Relaxed surfaces of AuLaBi10Ta4O28 (P1)

Miller indices refer to the conventional cell with roughly a = 7.9 Å, b = 10.8 Å, c = 7.6 Å, alpha = 90.5°, beta = 90.0°, gamma = 90.1°. A slab's termination, or an adsorbate's site, needn't be the most stable one. Unless it was free, the lattice is the bulk crystal's, which may come from another functional.

A (001) slab (2 Au, 20 Bi, 2 La, 56 O and 8 Ta atoms), relaxed in r2SCAN with the first 40 atoms held:
88
Lattice="7.9407 0 0 -0.0205 10.8265 0 0 0 29.5094" pbc="T T F"
O 4.087 6.881 11.776
O 0.064 4.709 11.879
O 3.972 10.111 11.881
Bi 1.937 2.618 12.048
Bi 6.068 2.632 11.952
Bi 2.206 8.118 11.996
Bi 5.987 8.13 11.953
O 0.055 1.256 12.246
O 4.056 3.766 12.21
O 0.092 9.448 12.193
O 1.496 6.601 13.438
O 6.516 6.584 13.438
O 2.652 1.238 13.498
O 5.392 1.245 13.453
Bi 4.434 5.179 13.815
Ta 0.107 5.32 13.77
Au 0.039 10.724 13.819
Ta 4.027 10.692 13.793
O 1.29 3.792 14.1
O 6.374 4.049 14.089
O 2.696 9.201 14.062
O 5.379 9.294 14.123
O 4 3.72 15.45
O 0.035 9.364 15.386
O 0.02 1.177 15.462
Bi 5.916 2.45 15.632
Bi 2.14 2.486 15.62
Bi 1.96 7.915 15.61
O 3.988 0.39 15.688
O 0.09 5.826 15.65
Bi 6.093 8.015 15.683
O 3.98 6.865 15.967
O 6.747 3.854 17.147
O 1.672 4.014 17.181
O 2.417 9.389 17.221
O 5.508 9.442 17.238
Ta 0.086 5.223 17.559
Bi 3.64 5.397 17.593
La 0.291 10.639 17.585
Ta 3.984 10.672 17.585
O 0.021 6.016 8.14
O 4.04 0.56 8.167
Bi 2.206 2.266 8.336
Bi 5.839 2.277 8.321
Bi 6.174 7.618 8.347
Bi 1.823 7.663 8.275
O 4.034 6.703 8.532
O 0.055 1.527 8.636
O 4.031 3.432 8.684
O 0.055 8.818 8.654
O 6.589 3.922 9.584
O 1.54 4.005 9.558
O 2.561 9.331 9.586
O 5.484 9.344 9.64
Ta 0.016 5.176 9.873
Ta 4.01 10.561 9.86
Bi 3.677 5.272 10.02
La 0.082 10.66 10.081
O 2.472 1.193 10.241
O 5.555 1.216 10.246
O 1.638 6.602 10.168
O 6.621 6.717 10.276
O 2.471 1.029 18.018
O 5.276 1.246 18.04
O 1.737 6.408 18.02
O 6.846 6.653 18.025
O 0.086 4.511 19.454
O 3.949 9.933 19.472
O 0.085 1.194 19.602
Bi 6.001 2.632 19.616
Bi 5.928 7.872 19.594
O 4.029 6.555 19.684
O 0.11 9.182 19.658
Bi 2.037 2.434 19.984
O 4.074 3.727 19.992
Bi 2.045 7.905 19.992
Au 6.999 10.629 20.641
O 6.367 6.378 21.039
O 5.601 1.099 21.164
Ta 0.049 4.976 21.247
O 2.875 1.048 21.314
O 1.159 6.517 21.301
Ta 4.019 10.39 21.262
Bi 4.541 5.231 21.473
O 5.749 9.429 21.618
O 1.271 3.689 21.748
O 6.35 4.012 21.75
O 2.971 8.991 21.813

A (001) slab (2 Au, 20 Bi, 2 La, 56 O and 8 Ta atoms), relaxed in r2SCAN with the first 36 atoms held:
88
Lattice="7.9407 0 0 -0.0205 10.8265 0 0 0 31.0868" pbc="T T F"
O 6.747 3.854 13.088
O 1.672 4.014 13.122
O 2.417 9.389 13.162
O 5.508 9.442 13.179
Ta 0.086 5.223 13.5
Bi 3.64 5.397 13.534
La 0.291 10.639 13.526
Ta 3.984 10.672 13.526
O 2.403 1.05 13.88
O 5.291 1.263 13.866
O 1.759 6.435 13.852
O 6.955 6.786 13.903
O 4.098 6.806 15.283
O 0.075 4.635 15.386
O 3.983 10.037 15.388
Bi 6.079 2.557 15.459
Bi 2.217 8.044 15.503
Bi 5.998 8.055 15.46
Bi 1.948 2.544 15.555
O 4.067 3.692 15.717
O 0.103 9.374 15.701
O 0.066 1.181 15.754
O 1.507 6.527 16.945
O 6.527 6.51 16.945
O 2.663 1.164 17.006
O 5.403 1.171 16.96
Bi 4.445 5.104 17.322
Ta 0.118 5.246 17.277
Au 0.05 10.649 17.326
Ta 4.038 10.618 17.3
O 1.301 3.718 17.607
O 6.385 3.975 17.596
O 2.707 9.127 17.57
O 5.39 9.219 17.63
O 0.046 9.29 18.893
O 0.031 1.102 18.969
Bi 5.781 2.562 7.929
O 0.149 4.368 7.948
Bi 1.582 2.655 8.26
O 4.739 0.776 8.391
O 3.751 3.503 8.403
O 7.387 1.51 8.933
O 1.442 6.561 9.435
O 6.388 6.419 9.466
O 2.31 0.941 9.633
Ta 0.036 5.376 9.578
Bi 4.327 5.194 9.706
O 6.128 3.833 9.76
Ta 3.844 10.684 9.792
O 3.119 8.971 9.89
O 5.744 9.654 9.92
O 1.32 3.693 10.097
Au 7.365 0.067 10.328
Bi 1.967 7.803 11.313
O 4.143 3.954 11.505
Bi 6.026 8.051 11.459
O 7.843 9.358 11.525
O 4.109 0.446 11.578
Bi 5.911 2.61 11.627
O 0.041 5.682 11.582
O 0.216 1.414 11.732
Bi 2.185 2.488 11.658
O 3.836 6.777 11.791
O 4.014 3.645 19.001
Bi 2.008 7.9 19.144
Bi 6.147 7.988 19.145
O 4.044 0.182 19.215
Bi 2.182 2.414 19.207
Bi 5.916 2.354 19.228
O 0.051 5.885 19.182
O 3.945 6.638 19.465
O 6.865 3.76 20.676
O 1.667 3.997 20.702
O 2.607 9.156 20.827
Ta 0.12 5.172 20.899
O 5.725 9.191 20.913
La 0.036 10.797 21.055
Bi 3.673 5.365 21.156
Ta 4.024 10.775 21.241
O 5.62 1.017 21.314
O 2.506 1.001 21.384
O 1.746 6.356 21.561
O 6.92 6.391 21.814
O 0.201 9.104 22.437
O 4.183 7.014 22.474
Bi 6.048 8.147 22.789
Bi 2.347 8.248 22.784
O 4.037 9.843 22.907

A (011) slab (2 Au, 20 Bi, 2 La, 56 O and 8 Ta atoms), relaxed in r2SCAN with the first 37 atoms held:
88
Lattice="7.9407 0 0 -0.0316 13.2694 0 0 0 27.3282" pbc="T T F"
O 2.685 7.422 11.508
O 5.368 7.463 11.611
O 3.969 4.416 11.741
O 0.023 10.824 11.659
Bi 1.949 5.482 12.046
Ta 0.075 2.159 12.113
Ta 4.016 8.801 12.137
Bi 3.629 2.284 12.24
Bi 6.082 5.524 12.163
Au 0.028 8.811 12.177
Bi 6.036 12.123 12.202
Bi 1.905 12.056 12.274
O 5.361 10.128 12.645
O 0.024 6.801 12.689
O 2.62 10.096 12.678
O 1.748 2.955 13.093
O 4.025 12.908 13.061
O 0.064 0.601 13.327
O 6.944 3.214 13.335
O 3.956 8.151 13.993
O 2.406 5.775 14.211
O 5.497 5.809 14.255
O -0.012 8.926 14.256
O 4.087 2.444 14.48
O 1.258 11.851 14.628
O 6.343 12.068 14.766
Bi 2.108 9.911 15.133
Bi 5.885 9.874 15.121
Ta 0.107 0.025 15.228
La 0.28 6.595 15.223
Ta 3.973 6.622 15.241
Bi 4.402 13.153 15.185
Bi 5.987 3.369 15.338
Bi 2.206 3.335 15.366
O 1.496 1.267 15.686
O 6.516 1.253 15.676
O 3.968 11.022 15.696
O 4.054 12.507 7.825
O 6.39 3.406 8.094
O 2.441 10.026 8.178
O 1.098 2.835 8.544
O 5.665 10.11 8.452
O 3.998 6.767 8.703
O 0.954 5.731 8.849
Bi 4.553 4.196 8.898
Ta 3.955 11.037 8.882
O 0.069 13.074 8.902
Bi 5.874 0.728 9.038
Bi 1.973 0.909 9.016
Ta 7.879 4.199 9.101
La 0.318 10.806 9.144
Bi 2.199 7.711 9.203
Bi 5.713 7.964 9.332
O 4.228 2.197 9.72
O 6.187 5.289 9.776
O 2.475 11.787 10.113
O 0.038 8.621 10.195
O 4.034 9.255 10.232
O 5.24 12.204 10.186
O 0.165 3.808 10.946
O 6.706 1.376 10.998
O 1.662 1.359 11.092
O 0.113 4.409 16.246
O 2.313 7.417 16.28
O 5.146 7.654 16.386
O 3.909 5.043 16.472
O 0.214 12.602 17.03
O 6.637 10.03 17.194
O 1.741 10.11 17.31
O 2.641 3.023 17.555
O 7.63 6.819 17.609
O 5.774 3.233 17.78
Au 6.832 4.993 17.765
O 3.79 0.528 18.028
Bi 1.751 1.072 18.05
Bi 3.451 11.049 18.28
Ta 3.77 4.496 18.421
Bi 1.88 7.904 18.427
Bi 6.002 8.231 18.403
Ta -0.021 11.113 18.502
O 5.326 5.634 18.895
O 3.751 9.005 18.867
O 2.551 5.674 19.01
Bi 5.277 1.623 19.117
O 1.673 11.969 19.166
O 0.046 9.384 19.316
O 6.629 12.014 19.343
O 3.991 3.094 19.798

A (100) slab (2 Au, 20 Bi, 2 La, 56 O and 8 Ta atoms), relaxed in r2SCAN with the first 41 atoms held:
88
Lattice="7.5665 0 0 0.1066 10.826 0 0 0 31.7089" pbc="T T F"
Bi 5.888 2.67 12.067
O 4.334 9.68 12.242
O 3.534 1.348 12.272
O 7.459 9.535 12.497
O 0.378 1.568 12.556
Bi 3.947 5.338 13.487
Ta 3.888 0.064 13.841
O 5.756 0.681 13.837
O 2.308 3.887 13.832
O 1.822 7.037 13.847
O 2.092 10.364 13.828
Ta 0.096 0.081 13.89
O 5.683 3.913 13.945
O 6.147 7.023 13.908
Bi 0.173 5.595 14.286
O 4.322 9.472 15.13
O 0.442 1.479 15.239
O 7.418 9.534 15.238
O 3.556 1.301 15.363
Bi 5.851 2.666 15.848
Bi 2.019 8.309 15.761
Bi 2.015 2.744 15.948
Bi 5.904 8.164 15.918
O 0.461 6.726 16.224
O 7.351 4.197 16.371
O 3.521 6.892 16.592
O 4.308 3.952 16.805
Au 0.128 0.057 17.842
O 1.708 1.401 17.834
O 6.215 9.54 17.843
O 1.864 9.588 17.803
O 6.081 1.349 17.896
O 2.007 4.937 17.882
Ta 0.132 5.461 17.9
Ta 3.922 5.521 17.873
O 5.813 6.091 17.859
La 3.895 0.105 18.089
O 0.479 6.988 19.08
O 7.356 4.186 19.292
O 4.264 4.309 19.549
O 3.558 6.736 19.458
Bi 1.886 8.085 8.033
Bi 5.876 2.817 8.092
O 0.457 6.77 8.518
O 7.344 4.087 8.59
O 4.355 3.899 8.946
O 3.444 7.021 8.856
O 6.107 1.454 9.744
O 1.712 9.443 9.697
Au 0.083 0.035 9.782
O 1.739 1.219 9.903
Ta 0.123 5.452 9.933
O 6.109 9.654 9.872
O 2.016 4.965 10.042
Ta 3.911 5.508 10.015
O 5.795 6.012 10.023
La 3.828 0.07 10.315
O 0.428 6.904 11.32
O 7.384 4.13 11.427
O 4.251 4.276 11.626
O 3.567 6.701 11.599
Bi 6.032 8.189 11.606
Bi 1.865 2.833 11.661
Bi 1.963 8.201 12.035
Bi 1.945 2.797 19.683
Bi 6.037 8.231 19.673
Bi 1.918 8.273 20.018
O 4.323 9.655 20.002
O 3.567 1.341 20.121
Bi 5.984 2.766 20.158
O 0.407 1.612 20.542
O 7.525 9.451 20.559
Bi 3.771 5.492 21.299
O 1.695 6.446 21.487
Ta 3.946 0.024 21.634
O 5.832 0.572 21.628
O 2.132 10.416 21.648
O 6.214 4.281 21.764
Ta 0.169 0.138 21.921
O 2.33 3.769 21.903
O 6.347 7.097 22.284
Bi 0.13 5.476 22.576
O 4.43 9.273 22.712
O 3.692 1.312 23.056
O 0.669 1.478 23.252
O 7.4 9.767 23.385
Bi 2.292 2.624 23.686
Bi 5.92 8.452 23.82
